Relaxed surfaces of Ba8Ni3Ta4O24 (R-3m)

Miller indices refer to the conventional cell with roughly a = 5.7 Å, c = 58.1 Å. A slab's termination, or an adsorbate's site, needn't be the most stable one. Unless it was free, the lattice is the bulk crystal's, which may come from another functional.

A (0001) slab (8 Ba, 3 Ni, 24 O and 4 Ta atoms), relaxed in r2SCAN+U:
39
Lattice="5.7901 0 0 -2.895 5.0143 0 0 0 33.4257" pbc="T T F"
Ba 0 0 8.116
O -1.416 2.525 8.458
O 1.416 2.525 8.458
O 0 4.978 8.458
Ta 0 3.343 9.307
Ba 2.895 1.671 10.511
O 0 1.665 10.761
O -1.453 4.182 10.761
O 1.453 4.182 10.761
Ta 0 0 11.733
O 1.282 0.74 13.164
O 4.508 0.74 13.164
O 2.895 3.534 13.164
Ba 0 3.343 13.323
Ni 0 0 14.327
O 0 1.443 15.522
Ba 2.895 1.671 15.451
O -1.646 4.293 15.522
O 1.646 4.293 15.522
Ni 0 0 16.713
O 1.249 0.721 17.903
O 4.541 0.721 17.903
O 2.895 3.572 17.903
Ba 0 3.343 17.975
Ni 0 0 19.099
Ba 2.895 1.671 20.103
O 0 1.48 20.262
O -1.613 4.274 20.262
O 1.613 4.274 20.262
Ta 0 0 21.692
O 1.442 0.833 22.664
O 4.348 0.833 22.664
O 2.895 3.349 22.664
Ba 0 3.343 22.915
Ta 2.895 1.671 24.118
O 2.895 0.036 24.968
O 1.479 2.489 24.968
O 4.311 2.489 24.968
Ba 0 0 25.309

A (01-12) slab (24 Ba, 9 Ni, 72 O and 12 Ta atoms), relaxed in r2SCAN+U:
117
Lattice="5.7901 0 0 0 19.4529 0 0 0 31.0664" pbc="T T F"
O 2.895 12.839 8.206
Ba 0 13.277 8.202
Ba 2.895 9.873 9.146
O 0 10.912 9.108
Ba 0 17.699 9.121
O 2.895 17.722 9.069
O 1.582 15.258 9.357
O 4.208 15.258 9.357
O 1.432 7.782 9.544
O 4.358 7.782 9.544
O 2.895 2.942 9.703
Ba 0 2.719 9.753
Ta 2.895 13.742 9.845
O 1.61 0.483 10.154
O 4.18 0.483 10.154
Ta 0 6.883 10.231
Ni 2.895 16.307 10.261
O 1.35 5.192 10.605
O 4.44 5.192 10.605
O 1.395 12.786 10.631
O 4.395 12.786 10.631
Ni 2.895 18.68 10.65
Ni 2.895 1.591 10.996
Ta 0 11.161 10.963
Ta 2.895 4.248 11.21
O 1.644 17.369 11.176
O 4.146 17.369 11.176
O 1.446 10.14 11.527
O 4.344 10.14 11.527
O 2.895 14.965 11.578
Ba 0 14.966 11.823
O 1.618 2.656 11.865
O 4.172 2.656 11.865
O 0 7.391 11.99
Ba 2.895 7.877 12.085
O 2.895 0.199 12.266
Ba 0 0.11 12.538
Ba 2.895 12.042 12.916
O 0 12.05 13.019
O 2.895 4.887 13.059
Ba 0 4.905 13.175
Ba 2.895 16.763 13.724
O 0 16.77 13.932
Ba 0 9.112 14.063
O 2.895 9.706 14.192
O 1.277 14.308 14.277
O 4.513 14.308 14.277
Ba 2.895 1.991 14.354
O 1.459 6.854 14.464
O 4.331 6.854 14.464
O 0 2.003 14.596
Ta 0 12.776 14.796
O 1.248 19.019 15.008
O 4.542 19.019 15.008
Ta 2.895 5.85 15.062
Ni 0 15.36 15.175
O 1.464 4.251 15.543
O 4.326 4.251 15.543
O 1.464 11.755 15.523
O 4.326 11.755 15.523
Ni 0 17.729 15.533
Ni 0 0.646 15.891
Ta 2.895 10.156 16.004
O 1.248 16.44 16.059
O 4.542 16.44 16.059
Ta 0 3.23 16.271
O 0 14.003 16.47
O 1.459 9.152 16.603
O 4.331 9.152 16.603
Ba 2.895 14.015 16.712
O 1.277 1.699 16.789
O 4.513 1.699 16.789
O 2.895 6.3 16.874
Ba 0 6.894 17.004
O 0 18.689 17.135
Ba 2.895 18.696 17.342
Ba 0 11.101 17.892
O 0 3.956 18.047
O 2.895 11.119 18.008
Ba 2.895 3.964 18.15
Ba 0 15.896 18.529
O 2.895 15.807 18.8
Ba 2.895 8.129 18.981
O 0 8.615 19.076
Ba 0 1.04 19.243
O 1.618 13.35 19.201
O 4.172 13.35 19.201
O 2.895 1.041 19.488
O 1.446 5.867 19.54
O 4.344 5.867 19.54
Ta 2.895 11.758 19.856
O 1.644 18.09 19.891
O 4.146 18.09 19.891
Ta 0 4.845 20.103
Ni 2.895 14.415 20.071
O 1.395 3.22 20.436
O 4.395 3.22 20.436
Ni 2.895 16.779 20.417
O 1.35 10.814 20.462
O 4.44 10.814 20.462
Ta 0 9.123 20.836
Ni 2.895 19.152 20.806
O 1.61 15.524 20.913
O 4.18 15.524 20.913
Ta 2.895 2.264 21.221
Ba 0 13.287 21.314
O 2.895 13.064 21.363
O 1.432 8.225 21.523
O 4.358 8.225 21.523
O 1.582 0.748 21.71
O 4.208 0.748 21.71
Ba 2.895 6.133 21.92
Ba 0 17.76 21.945
O 0 5.094 21.959
O 2.895 17.737 21.997
Ba 0 2.729 22.865
O 2.895 3.167 22.86

A (1 0 -1 13) slab (32 Ba, 12 Ni, 96 O and 16 Ta atoms), relaxed in r2SCAN+U:
156
Lattice="5.7901 0 0 -2.895 28.9721 0 0 0 29.6439" pbc="T T F"
O 0.696 5.414 7.712
O 5.087 5.356 7.765
Ba 3.004 17.931 7.922
Ni 0.066 3.741 8.094
O -1.462 15.779 8.21
O 1.445 15.969 8.308
O -1.476 20.128 8.326
O 1.417 19.927 8.449
O -1.975 26.222 8.504
O 1.434 2.656 8.798
O 4.592 2.565 8.866
Ta -0.052 15.997 9.376
Ta -0.076 19.978 9.519
Ba 3.072 0.489 9.605
Ba 2.857 14.024 9.563
Ba 2.81 21.802 9.559
O 0.243 0.178 9.718
O 2.906 10.947 9.675
O -0.015 13.877 9.693
O -0.263 17.923 9.741
Ba -0.212 24.715 9.823
Ta 3.053 27.246 9.81
O 2.984 7.369 9.866
O 0.027 21.889 9.893
Ni 2.954 9.257 9.954
Ba 0.101 6.874 10.061
O 1.255 26.875 10.071
Ta 0.161 2.36 10.275
Ba 3.02 4.397 10.276
Ba 0.033 11.206 10.497
O 0.121 4.178 10.76
O -1.311 15.55 11.096
O 1.197 15.598 11.098
O 1.687 8.955 11.248
O 4.262 8.984 11.217
O -1.656 20.038 11.172
O 1.232 19.869 11.298
O -1.7 26.852 11.263
O 1.735 2.004 11.456
Ni -0.031 14.296 11.502
O 4.527 1.89 11.573
O -1.794 23.8 11.641
Ni 2.995 7.621 11.725
O -1.268 12.92 11.998
O 1.259 12.969 11.981
O 1.153 24.042 11.964
O 1.749 6.306 12.106
O 4.269 6.319 12.119
Ta 2.741 19.821 12.448
Ba -0.088 17.512 12.606
O 2.81 17.849 12.667
Ba -0.173 21.787 12.71
O 0.164 28.77 12.677
O 2.659 21.762 12.951
Ta 2.704 23.893 12.972
Ta 2.999 1.602 13.066
O 3.019 3.988 13.228
Ba -2.849 28.518 13.183
Ba 2.949 10.779 13.306
O 0.045 10.856 13.294
Ni 0.01 12.752 13.349
Ba 2.864 14.888 13.337
Ba -0.08 26.177 13.319
Ba 0.102 3.785 13.442
O -0.029 14.604 13.375
O 2.777 25.681 13.53
O 3.004 7.922 13.579
Ta 3.009 5.849 13.724
Ba 0.111 8.122 13.833
O -1.715 19.566 14.042
O 1.501 19.487 14.114
O 1.543 1.685 14.245
O 4.369 1.75 14.35
Ni 2.83 18.216 14.492
O -1.523 23.557 14.613
O -1.214 12.477 14.739
O 1.277 12.524 14.705
O 1.371 23.553 14.726
O 1.524 5.839 14.918
O -1.681 16.915 14.905
O 1.618 16.867 14.939
O 4.418 5.835 15.031
Ni 0.066 11.176 15.152
O -1.474 27.641 15.294
O 1.352 27.707 15.399
O 1.394 9.905 15.53
O 4.61 9.826 15.602
Ba 2.784 21.269 15.811
Ta -0.114 23.542 15.92
O 0.118 3.711 16.114
O -0.109 21.47 16.065
Ba 2.793 25.607 16.202
Ba 2.975 3.215 16.324
Ba 0.031 14.504 16.307
O 2.924 14.788 16.269
Ni 2.885 16.64 16.295
Ba -0.054 18.613 16.338
O 2.85 18.536 16.35
O -0.124 25.404 16.415
Ba -0.046 0.873 16.461
Ta -0.104 27.79 16.577
Ta 0.191 5.498 16.672
O 0.236 7.63 16.693
Ba 3.068 7.605 16.934
O 2.731 0.622 16.967
O 0.085 11.543 16.977
Ba 2.983 11.879 17.038
Ta 0.154 9.57 17.196
O -1.374 23.072 17.525
O 1.146 23.086 17.538
O -1.627 16.472 17.646
O 1.742 5.349 17.679
O 1.636 16.423 17.662
Ni -0.1 21.771 17.919
O 4.689 5.591 18.003
Ni 2.926 15.096 18.141
O -1.632 27.502 18.071
O 1.16 27.388 18.188
O 1.663 9.523 18.346
O 4.595 2.54 18.381
O -1.367 20.408 18.427
O 1.208 20.436 18.396
O 4.551 9.354 18.472
O 1.698 13.793 18.546
O 4.206 13.842 18.548
O 2.774 25.214 18.884
Ba 2.862 18.185 19.147
Ba -0.125 24.994 19.368
Ta 2.734 27.032 19.369
O 1.64 2.516 19.573
Ba 2.794 22.518 19.583
Ni -0.059 20.135 19.689
Ta -0.158 2.146 19.834
Ba 3.107 4.677 19.821
O 2.868 7.503 19.751
O -0.089 22.023 19.778
O 5.547 0.241 19.926
O 3.158 11.468 19.902
O 2.91 15.515 19.951
O -0.011 18.445 19.969
Ba -0.177 28.902 20.039
Ba 0.085 7.59 20.085
Ta 2.971 9.414 20.125
Ba 0.038 15.368 20.081
Ta 2.947 13.395 20.268
O 1.461 26.735 20.845
O -1.697 26.826 20.778
O 4.87 3.17 21.14
O 1.478 9.465 21.195
O 4.371 9.264 21.318
O 1.45 13.423 21.336
O 4.357 13.613 21.433
Ni 2.829 25.651 21.55
Ba -0.109 11.461 21.722
O -2.192 24.036 21.878
O 2.199 23.978 21.932

A (11-23) slab (32 Ba, 12 Ni, 96 O and 16 Ta atoms), relaxed in r2SCAN+U with the first 74 atoms held:
156
Lattice="10.0287 0 0 -1.6714 19.3809 0 0 0 29.6682" pbc="T T F"
O 8.336 9.098 12.176
O 9.289 1.589 12.337
Ta 6.686 9.932 12.302
O 4.064 18.582 12.345
Ba 0 11.195 12.493
O 5.028 11.364 12.518
O 4.275 1.539 12.666
Ta 3.343 12.284 12.657
O 5.857 3.91 12.844
O 0.843 3.907 12.868
O 1.864 13.708 12.873
Ba 6.686 13.875 12.898
Ni 3.343 14.857 13.046
O 2.497 6.172 13.216
O 7.511 6.178 13.181
Ba 0 15.974 13.215
O 4.785 16.042 13.225
Ni 3.343 17.219 13.403
O 0.846 8.879 13.625
O 5.86 8.884 13.589
O 1.9 18.396 13.581
Ba 6.686 18.463 13.591
Ni 5.014 0.199 13.76
Ba 1.671 1.182 13.908
O 6.494 1.348 13.933
O 7.515 11.15 13.938
O 2.5 11.146 13.961
Ta 5.014 2.773 14.148
O 4.082 13.517 14.139
O 3.329 3.692 14.287
Ba 8.357 3.861 14.313
Ta 1.671 5.125 14.504
O -0.932 13.467 14.468
O 2.622 15.855 14.46
O 0.021 5.959 14.63
Ba 5.014 6.552 14.719
O 4.064 18.209 14.816
Ba 8.357 8.072 14.949
O 7.636 15.796 14.852
O 3.322 8.665 15.039
O 4.275 1.157 15.2
Ta 1.671 9.499 15.165
O -0.95 18.15 15.208
Ba 5.014 10.763 15.355
O 0.014 10.932 15.381
O 9.289 1.107 15.529
Ta 8.357 11.851 15.52
O 0.843 3.478 15.707
O 5.857 3.474 15.73
O 6.878 13.276 15.735
Ba 1.671 13.442 15.76
Ni 8.357 14.425 15.909
O 2.497 5.745 16.043
O 7.511 5.74 16.079
Ba 5.014 15.542 16.077
O -0.229 15.609 16.088
Ni 8.357 16.786 16.265
O 6.915 17.963 16.443
O 5.86 8.446 16.488
O 0.846 8.452 16.452
Ba 1.671 18.03 16.453
Ni 8.357 19.147 16.622
Ba 6.686 0.749 16.771
O 1.479 0.916 16.796
O 2.5 10.717 16.8
O 7.515 10.714 16.824
Ta 0 2.34 17.011
O -0.932 13.085 17.002
O 8.344 3.26 17.15
Ba 3.343 3.429 17.175
O 4.082 13.035 17.331
O 7.636 15.423 17.323
Ta 6.686 4.692 17.366
O 5.035 5.526 17.492
O 0.098 9.249 8.194
O 2.775 10.656 8.429
O 7.278 11.512 8.55
O -0.935 14.127 8.92
Ba 7.761 8.838 9.002
Ta 1.213 10.187 9.272
O 7.639 16.557 9.326
Ba 4.829 11.636 9.586
Ta 8.201 12.575 9.742
O -0.91 18.915 9.65
O -0.022 11.623 9.781
O 9.294 1.96 9.885
O 6.846 14.018 10.111
Ba 1.35 14.131 10.229
O 0.909 4.636 10.289
Ni 8.365 15.172 10.295
O 7.781 6.62 10.379
O -0.216 16.371 10.512
Ba 5.334 16.36 10.556
Ni 8.373 17.579 10.643
O 1.428 8.968 10.675
O 5.769 9.399 10.74
O 6.924 18.767 10.838
Ni 0.021 0.612 10.94
Ba 1.364 18.789 10.921
O 1.491 1.822 11.107
Ta 0.03 3.265 11.139
O 2.497 11.609 11.107
Ba 7.004 1.541 11.231
O 5.087 6.04 11.344
O 7.524 11.571 11.28
O 8.184 4.025 11.391
O -0.917 13.829 11.407
Ba 3.248 4.205 11.478
Ta 6.885 5.557 11.583
O 4.078 13.92 11.569
O 7.629 16.187 11.741
Ba 0.058 6.971 11.807
O 2.624 16.24 11.966
Ba 3.504 8.503 12.105
O -0.919 18.635 12.085
Ba -0.161 6.121 17.563
O 2.591 15.37 17.583
O -0.953 17.765 17.702
Ba 3.285 7.653 17.862
O 4.071 17.818 17.927
O 9.293 0.704 18.099
Ta 6.486 9.067 18.085
Ba 0.095 10.419 18.191
O 4.259 0.795 18.261
O 8.284 8.584 18.324
O 5.187 10.599 18.278
O 5.848 3.053 18.388
Ba 6.368 13.083 18.438
Ta 3.313 11.359 18.529
O 0.846 3.015 18.561
O 1.852 12.802 18.561
Ni 3.322 14.012 18.728
Ba 0.307 15.216 18.747
O 4.776 15.238 18.83
O 7.603 5.225 18.928
O 1.915 5.656 18.993
Ni 3.328 16.426 19.025
Ba 6.366 17.645 19.112
O 1.887 17.633 19.156
O 5.59 8.004 19.289
Ba 1.993 0.493 19.439
O 2.434 9.988 19.379
Ni 3.335 18.833 19.373
O 6.526 0.606 19.557
O 4.078 12.664 19.783
Ta 5.171 2.049 19.926
O 3.365 3.001 19.887
O 2.582 15.09 20.018
Ba 8.543 2.988 20.083
O 4.061 17.448 20.342
Ta 2.13 4.437 20.397
O 4.278 0.497 20.748
Ba 5.61 5.786 20.666
O 6.094 3.112 21.118
O 0.568 3.968 21.24
O 3.245 5.375 21.474
